Relaxed structures: amorphous La60Si33Hf7 oxide

A learned potential made each cell by melting and quenching, and DFT then relaxed it at 0 K.

A cell of the glass, with its volume free (Hf3La22O63Si12), relaxed in r2SCAN+rVV10:
100
Lattice="11.3449 0 0 0 11.3449 0 0 0 11.3449" pbc="T T T"
La 3.115 4.708 0.156
O 2.784 2.159 0.342
O 9.612 5.253 0.331
La 6.926 5.441 0.387
Hf 0.91 1.766 0.472
O 10.13 2.488 0.68
La 5.943 2.074 0.84
O 4.782 6.495 0.818
Si 4.795 8.052 1.181
O 10.148 8.189 1.169
La 7.246 10.15 1.235
O 1.481 11.095 1.291
La 1.103 8.449 1.362
O 7.881 1.001 1.661
O 4.961 11.263 1.667
O 3.413 8.71 1.767
O 7.48 3.953 2.193
O 5.933 8.433 2.251
O 0.738 1.81 2.614
La 9.662 6.322 2.606
O 0.784 6.305 2.74
Si 1.102 0.201 2.84
La 9.45 1.877 2.972
O 3.354 3.918 3.067
O 10.999 10.922 3.172
O 10.286 4.115 3.411
O 8.61 8.602 3.582
La 4.444 9.973 3.59
La 1.246 3.914 3.8
Si 7.309 4.262 3.768
O 6.803 10.575 3.81
O 2.348 11.317 3.824
O 1.232 8.563 3.966
O 5.822 4.747 4.136
Si 0.938 6.998 4.245
O 8.12 5.602 4.292
Si 7.338 9.143 4.411
O 7.82 2.955 4.612
O 4.906 1.771 4.744
Hf 4.277 3.618 4.827
O 6.086 8.224 4.785
O 10.744 6.907 4.853
La 10.504 9.519 4.945
O 1.946 6.087 5.112
O 9.331 0.645 5.306
La 6.893 0.912 5.614
O 2.497 3.186 5.7
La 9.816 4.607 5.799
O 7.974 9.669 5.861
La 2.781 0.765 6.042
O 11.076 2.552 5.971
La 6.393 6.335 6.019
O 4.749 10.522 6.118
O 0.385 11.308 6.2
Si 10.511 1.058 6.344
O 4.707 4.827 6.566
O 2.469 9.806 7.103
O 8.053 4.805 7.191
O 4.554 7.936 7.156
Si 4.05 9.489 7.219
La 2.629 5.81 7.355
Si 8.329 9.202 7.408
O 9.925 9.453 7.41
O 4.673 1.817 7.598
O 11.318 5.043 7.614
O 7.949 7.634 7.608
O 10.207 1.111 7.942
O 7.285 1.438 7.967
O 2.276 1.162 8.411
La 0.502 2.929 8.437
O 7.308 10.015 8.373
O 1.358 7.512 8.49
La 6.433 3.693 8.645
La 0.545 10.087 8.586
O 4.556 10.062 8.707
Hf 5.951 0.238 8.824
Si 3.567 2.081 8.801
La 9.503 6.13 8.947
O 3.028 3.617 8.982
La 5.892 7.901 9.32
O 6.971 5.805 9.486
O 3.604 6.774 9.535
O 9.949 3.661 9.651
Si 2.182 7.536 9.886
O 10.352 8.152 9.853
O 4.531 1.401 9.965
La 8.979 1.139 10.126
O 0.259 0.838 10.224
O 2.095 9.123 10.395
O 7.455 2.903 10.55
O 6.659 0.163 10.625
O 5.205 4.071 11.1
O 7.944 7.9 11.088
Si 9.431 8.624 11.091
O 9.242 10.243 11.095
O 0.68 3.827 11.202
Si 10.36 3.9 11.214
O 1.629 6.711 11.187
O 5.151 8.988 11.217
La 3.564 10.879 11.266

A cell of the glass, with its volume free (Hf2La22O61Si12), relaxed in r2SCAN+rVV10:
97
Lattice="11.348 0 0 0 11.348 0 0 0 11.348" pbc="T T T"
O 5.723 5.989 0.089
Si 7.352 6.115 0.308
O 10.508 8.229 0.254
Si 4.046 8.971 0.398
O 10.073 2.028 0.709
La 0.302 10.648 0.763
La 5.578 3.706 0.903
O 7.826 4.693 0.917
O 3.197 10.285 0.889
O 7.048 1.905 1.047
O 0.715 6.201 0.954
O 4.019 1.945 1.233
O 7.63 7.42 1.214
La 5.454 0.075 1.294
Si 0.73 4.6 1.371
Si 11.219 7.553 1.578
O 7.592 10.325 1.551
O 1.109 8.587 1.823
O 2.259 4.288 1.855
O 4.59 8.423 1.878
La 3.255 6.439 2.079
La 8.784 3.051 2.477
O 11.035 4.183 2.508
O 10.049 10.67 2.561
O 1.299 0.243 2.832
O 10.367 7.097 2.818
Si 8.462 10.667 2.91
O 5.314 5.597 3.066
La 2.446 2.231 3.181
La 6.618 7.855 3.234
O 6.437 3.26 3.361
La 2.539 9.56 3.402
O 8.173 0.784 3.599
O 5.218 10.911 3.644
O 7.876 5.461 3.776
Si 6.427 4.775 3.943
O 2.431 7.178 3.907
O 8.096 9.533 4.044
La 10.312 5.669 4.601
La 10.975 0.285 4.669
O 9.498 3.133 4.743
O 4.622 8.573 4.741
O 3.922 2.177 4.864
La 6.168 1.508 4.993
O 0.726 9.366 5.014
Si 4.904 10.111 5.075
O 1.338 1.672 5.248
O 5.994 4.692 5.541
O 3.501 10.767 5.573
O 6.877 7.226 5.722
O 0.945 5.421 5.917
O 10.011 7.697 5.875
O 6.119 10.435 6.11
La 2.592 7.149 6.22
Si 11.166 8.793 6.24
Si 9.183 2.812 6.31
Hf 2.905 1.252 6.46
Si 6.17 6.028 6.511
La 8.098 9.078 6.465
O 7.639 2.388 6.648
O 10.169 1.597 6.748
O 10.285 10.128 6.703
O 9.55 4.227 7.095
O 4.696 6.32 7.109
O 4.87 1.326 7.209
O 0.734 8.175 7.419
O 1.729 11.071 7.502
La 0.71 4.228 7.794
O 7.037 5.534 7.805
O 2.334 2.474 8.015
La 5.858 3.113 8.233
O 3.351 8.894 8.255
La 10.994 0.259 8.521
La 5.436 10.597 8.564
O 2.233 5.914 8.694
O 7.544 9.565 8.692
Si 2.37 10.119 8.694
Hf 8.746 5.076 8.853
O 10.616 5.712 9.117
O 10.446 2.536 9.471
La 4.361 6.347 9.479
O 3.348 11.187 9.463
O 7.777 3.527 9.551
La 0.783 7.381 9.734
O 1.104 9.798 9.694
O 5.914 1.189 9.853
O 4.488 3.948 9.996
La 3.154 1.962 10.242
O 8.062 6.492 10.215
O 9.73 10.904 10.41
La 8.204 1.444 10.512
O 0.933 1.27 10.793
Si 11.146 2.438 10.925
La 8.288 9.01 10.873
O 5.367 9.455 10.893
O 3.197 7.718 11.101
O 0.583 3.825 11.276

A cell of the glass, with its volume free (Hf3La22O63Si12), relaxed in r2SCAN+rVV10:
100
Lattice="11.4179 0 0 0 11.4179 0 0 0 11.4179" pbc="T T T"
O 10.833 7.815 0.294
O 2.977 1.225 0.424
O 10.039 3.244 0.459
O 8.202 9.864 0.619
La 7.131 0.93 0.722
O 6.279 5.308 0.785
Hf 10.491 9.684 0.8
O 9.965 0.418 0.863
O 2.977 8.482 0.996
O 3.305 5.602 1.115
La 0.756 1.678 1.162
O 0.872 10.481 1.153
O 0.746 5.425 1.5
La 5.052 7.379 1.478
O 5.601 2.578 1.581
O 2.421 3.309 1.791
Si 9.559 3.352 2.002
Si 2.169 4.879 2.045
O 4.772 10.767 2.019
Si 8.019 9.526 2.18
O 8.299 2.318 2.305
O 9.008 4.819 2.42
La 10.489 6.651 2.614
O 6.865 8.512 2.626
O 9.555 9.107 2.633
La 3.967 1.572 2.781
O 10.835 2.761 2.864
La 2.247 9.581 2.948
O 7.576 10.924 2.967
La 6.66 4.367 3.183
O 5.273 6.195 3.35
O 0.861 7.958 3.374
O 1.807 0.605 3.517
O 2.179 5.16 3.664
Hf 5.723 10.204 3.831
La 9.523 0.86 3.942
O 4.283 8.708 3.923
O 4.397 3.625 4.177
O 5.054 0.458 4.579
Si 3.258 4.593 4.803
O 10.738 6.127 4.865
O 9.274 3.152 4.958
Si 1.377 0.573 5.092
Hf 5.38 7.267 5.093
O 7.131 6.251 5.188
O 0.069 1.481 5.346
O 0.866 10.381 5.305
O 6.481 9.031 5.357
O 3.652 6.033 5.52
O 6.734 3.404 5.563
La 11.388 3.929 5.569
La 1.248 7.326 5.58
O 9.605 10.385 5.568
O 7.975 1.079 5.683
O 2.383 3.668 5.794
La 8.665 7.955 5.802
Si 8.109 2.673 5.953
O 2.515 0.849 6.191
La 4.668 2.11 6.385
Si 11.007 10.155 6.362
O 10.972 8.586 6.794
O 2.692 8.375 7.139
O 5.546 7.11 7.238
O 1.112 5.664 7.339
O 4.861 4.118 7.392
La 6.988 5.116 7.409
O 8.487 2.973 7.517
O 8.874 6.587 7.563
O 11.053 11.184 7.604
La 8.48 0.055 7.721
O 6.144 0.71 7.9
La 3.623 5.873 8.014
O 8.138 9.251 8.085
O 0.19 3.383 8.182
La 1.489 1.128 8.359
Si 0.768 4.836 8.7
Si 2.359 8.824 8.65
La 5.975 8.802 8.806
O 3.853 1.525 8.937
O 2.305 10.415 9.003
La 10.039 7.816 9.1
O 1.016 8.094 9.236
Si 5.348 0.951 9.296
O 2.116 4.759 9.648
O 11.024 5.538 9.605
O 3.59 8.186 9.586
La 9.532 3.568 9.679
O 5.19 5.287 9.847
O 7.82 5.133 9.902
O 8.752 1.097 9.993
O 5.411 10.92 10.102
O 11.399 1.326 10.249
O 6.016 2.03 10.326
O 10.26 10.271 10.254
Si 10.09 0.44 10.624
O 6.531 7.423 10.613
Si 6.534 5.777 10.662
La 4.272 3.479 11.198
La 1.619 6.898 11.186
La 3.333 10.511 11.224

A cell of the glass, with its volume free (Hf2La22O63Si13), relaxed in r2SCAN+rVV10:
100
Lattice="11.4166 0 0 0 11.4166 0 0 0 11.4166" pbc="T T T"
La 1.884 1.134 0.278
O 7.161 1.596 0.262
La 11.101 5.279 0.362
O 5.309 5.54 0.382
O 9.584 3.603 0.477
O 10.648 7.58 0.481
Hf 5.473 7.553 0.578
O 8.112 10.178 0.565
O 2.21 3.533 0.695
O 2.069 9.929 0.723
La 7.592 4.831 0.814
O 7.402 7.402 1.009
O 5.326 9.521 1.141
O 11.014 0.612 1.444
La 11.2 9.398 1.736
Si 7.132 1.635 1.891
O 8.721 1.619 2.331
La 3.92 3.023 2.263
O 6.533 3.09 2.334
O 3.033 0.726 2.439
O 6.367 0.414 2.615
O 4.875 7.379 2.557
La 7.468 9.335 2.643
La 3.551 9.71 2.749
Si 10.054 0.767 2.77
O 8.522 5.343 2.961
O 11.163 5.84 2.988
O 3.448 5.279 3.206
O 9.584 10.706 3.283
O 1.287 9.713 3.383
O 9.483 7.896 3.491
Si 9.694 6.272 3.582
Si 4.541 6.351 3.771
O 10.837 1.557 3.924
O 2.241 2.888 4.172
O 5.694 9.465 4.304
La 1.557 0.453 4.477
O 4.842 2.826 4.596
La 1.458 5.556 4.587
O 5.762 5.666 4.58
La 7.293 3.843 4.673
La 5.589 0.413 4.913
O 3.726 7.242 4.927
O 9.694 5.966 5.244
O 3.513 10.494 5.238
Si 3.38 2.879 5.331
La 10.477 8.915 5.63
O 7.389 1.54 5.695
O 0.784 7.412 5.779
O 0.015 10.873 5.879
La 9.75 1.062 5.962
Hf 4.506 8.846 5.966
O 9.373 3.49 6.06
O 3.314 1.529 6.229
O 3.048 4.197 6.229
O 8.507 10.38 6.413
Si 10.051 4.89 6.458
O 0.245 4.853 6.683
O 6.598 3.885 6.868
O 5.851 10.267 6.971
La 4.937 5.295 7.128
O 0.463 1.913 7.307
O 5.438 7.605 7.38
O 3.042 8.956 7.357
Si 7.41 10.127 7.567
O 9.374 5.489 7.821
La 3.161 11.183 7.88
La 1.403 7.26 7.975
La 7.22 2.114 8.067
O 7.74 8.559 8.083
La 1.662 3.701 8.27
O 10.808 8.808 8.346
O 9.69 1.111 8.521
O 3.131 5.869 8.469
Si 11.304 1.22 8.637
Si 6.488 7.649 8.592
O 6.963 6.087 8.738
O 0.709 11.181 8.759
O 5.197 1.16 8.942
O 7.463 11.004 8.929
Si 8.377 5.256 9.08
O 4.378 3.683 9.348
O 2.697 1.7 9.386
Si 0.099 9.79 9.403
O 8.009 3.748 9.491
Si 4.224 2.143 9.808
O 1.471 8.943 9.82
O 0.939 5.316 9.86
O 0.171 2.03 10.022
O 6.094 8.224 10.049
O 3.695 10.326 10.125
O 8.976 5.987 10.394
La 8.884 8.456 10.632
O 10.651 10.228 10.676
La 3.228 5.303 10.759
Si 2.75 9.226 10.841
La 5.987 11.008 10.887
La 9.462 1.463 11.101
O 3.42 7.784 11.214
O 4.343 1.755 11.388

A cell of the glass, with its volume free (Hf3La22O63Si12), relaxed in r2SCAN+rVV10:
100
Lattice="11.4011 0 0 0 11.4011 0 0 0 11.4011" pbc="T T T"
O 9.029 7.032 0.344
La 2.329 8.676 0.438
O 0.124 9.19 0.46
O 9.094 1.328 0.561
O 6.282 8.911 0.678
Si 7.498 1.59 0.767
O 3.638 10.561 0.824
O 6.645 0.107 0.963
O 4.394 2.518 0.955
O 0.182 4.079 1.199
O 5.958 5.009 1.416
La 11.047 6.364 1.508
La 2.086 2.926 1.606
La 6.987 6.903 1.843
La 10.069 10.65 1.811
O 7.345 2.409 2.166
O 1.807 7.419 2.309
O 0.281 1.303 2.436
La 9.771 3.009 2.444
O 4.666 7.762 2.538
O 3.221 4.731 2.597
La 5.02 10.114 2.559
O 9.159 5.407 2.811
O 10.33 8.315 2.898
La 5.362 3.587 3.033
O 0.91 10.358 3.335
O 7.298 10.061 3.446
O 9.404 0.651 3.495
O 2.565 1.109 3.478
Hf 3.472 6.475 3.495
Si 0.992 0.561 3.689
O 5.193 1.068 3.745
O 0.292 6.158 3.845
Hf 0.727 8.403 3.766
O 7.454 7.509 4.15
O 0.618 3.534 4.235
Si 3.787 1.169 4.564
O 4.928 5.556 4.553
Si 7.123 8.983 4.639
La 9.449 6.457 4.728
O 2.685 8.249 4.669
La 7.72 0.775 4.77
Si 0.849 5.003 4.846
O 8.886 3.057 5.006
O 0.554 0.711 5.236
O 5.59 9.16 5.16
O 2.32 5.556 5.294
O 3.77 2.48 5.522
O 11.208 8.218 5.515
O 3.698 11.225 5.457
O 8.155 9.451 5.876
O 7.675 5.161 5.992
Hf 3.77 9.225 6.002
O 6.507 2.724 6.092
La 10.916 2.567 6.245
Si 7.897 3.563 6.229
O 11.295 5.131 6.201
La 4.244 4.94 6.65
La 10.79 10.221 6.698
O 9.452 0.798 6.758
O 1.845 9.733 7.001
O 3.797 7.597 7.168
O 6.824 11.23 7.236
La 4.929 1.24 7.321
La 1.251 7.142 7.253
Si 7.555 9.795 7.433
O 8.597 3.359 7.697
O 6.847 8.412 7.892
O 4.127 10.301 7.954
La 7.679 6.108 8.059
O 11.102 8.419 8.137
O 5.499 5.682 8.413
O 8.853 10.042 8.354
Si 2.543 10.216 8.39
O 0.034 2.192 8.61
O 2.319 5.5 8.605
O 2.097 0.313 8.888
La 8.767 1.015 8.959
O 4.585 2.482 9.069
La 4.884 8.118 9.196
O 9.639 6.033 9.422
Si 0.694 0.982 9.545
O 2.497 9.058 9.496
O 10.947 11.24 9.463
O 6.142 10.508 9.991
La 10.162 8.701 10.098
Si 2.433 5.764 10.223
La 0.045 3.997 10.262
O 7.208 5.758 10.415
La 5.253 4.263 10.696
O 1.006 6.428 10.724
O 3.699 6.694 10.677
O 6.841 2.149 10.785
Si 8.782 5.717 10.792
La 4.486 0.848 10.851
O 1.118 1.737 10.898
O 2.56 4.292 10.895
O 8.566 10.084 11.252
Si 6.965 10.175 11.344
O 9.357 4.347 11.392

A cell of the glass, with its volume free (Hf3La22O63Si12), relaxed in r2SCAN+rVV10:
100
Lattice="11.4554 0 0 0 11.4554 0 0 0 11.4554" pbc="T T T"
O 3.533 4.165 0.237
Si 9.366 3.791 0.419
O 5.478 7.096 0.426
Si 0.059 10.106 0.358
O 10.312 5.067 0.7
O 3.068 11.349 0.653
O 10.054 2.374 0.878
La 7.462 1.462 1.021
La 1.299 4.203 0.953
La 4.641 9.268 0.971
O 10.498 11.117 1.138
La 8.514 9.612 1.173
O 8.001 3.907 1.285
La 5.552 4.848 1.328
O 1.305 9.619 1.326
O 6.481 10.675 1.722
Si 2.273 10.832 1.971
La 8.92 6.096 2.459
O 4.033 7.6 2.487
O 5.62 2.61 2.774
O 3.518 10.304 2.888
O 1.37 0.233 2.987
O 0.768 3.053 3
O 8.681 8.479 3.022
O 8.203 1.125 3.132
La 10.646 1.337 3.108
O 6.887 5.319 3.179
O 3.196 3.49 3.497
O 9.712 4.02 3.655
Si 4.534 2.706 3.967
O 10.556 6.706 3.983
Si 4.154 7.879 4.049
La 6.325 11.18 4.03
Si 1.723 3.374 4.259
La 7.646 3.401 4.289
O 5.413 8.824 4.517
O 4.281 1.267 4.633
O 1.279 4.826 4.834
O 4.206 6.37 4.796
O 2.855 8.499 4.829
La 2.536 10.881 5.038
Hf 10.698 5.055 5.134
O 5.127 3.755 5.173
La 9.568 8.401 5.198
O 10.453 0.892 5.399
O 1.695 2.222 5.417
O 7.714 10.063 5.546
O 8.591 5.605 5.599
O 0.453 9.234 5.639
O 6.882 1.53 5.71
Si 4.702 5.24 5.845
O 10.425 3.495 6.435
La 1.945 7.021 6.365
O 6.062 5.874 6.5
O 11.262 6.216 6.739
La 8.597 0.419 6.839
Hf 0.126 1.889 6.824
O 3.454 4.988 6.815
La 5.972 8.936 6.818
O 4.276 10.986 6.842
Si 7.666 5.91 6.894
La 4.972 1.761 7.104
Si 0.286 9.843 7.136
O 1.108 11.291 7.183
O 7.975 7.472 7.314
O 10.134 9.884 7.379
O 3.828 8.451 7.705
O 7.943 4.776 8.028
O 10.268 1.209 8.219
O 1.07 8.865 8.193
O 0.777 3.023 8.401
O 7.195 10.339 8.412
O 5.209 3.635 8.591
La 10.483 4.773 8.597
O 6.998 1.483 8.811
O 3.327 1.507 8.923
La 2.92 10.686 8.873
La 2.758 4.101 9.037
O 2.922 6.484 9.077
Si 3.957 7.703 9.134
La 9.144 8.727 9.174
O 10.418 6.964 9.299
O 5.585 7.433 9.269
Hf 6.911 3.609 9.508
Si 6.861 11.449 9.584
O 0.931 5.168 10.225
O 5.391 11.262 10.248
La 11.093 1.434 10.313
O 9.032 3.476 10.278
La 0.932 7.432 10.251
O 3.419 8.706 10.309
O 0.648 10.745 10.438
O 6.827 5.41 10.531
Si 6.447 6.974 10.613
O 8.091 11.315 10.681
O 7.675 8.001 10.895
La 3.89 1.814 11.16
O 1.522 2.371 11.224
O 6.087 2.825 11.211
O 10.603 8.81 11.4
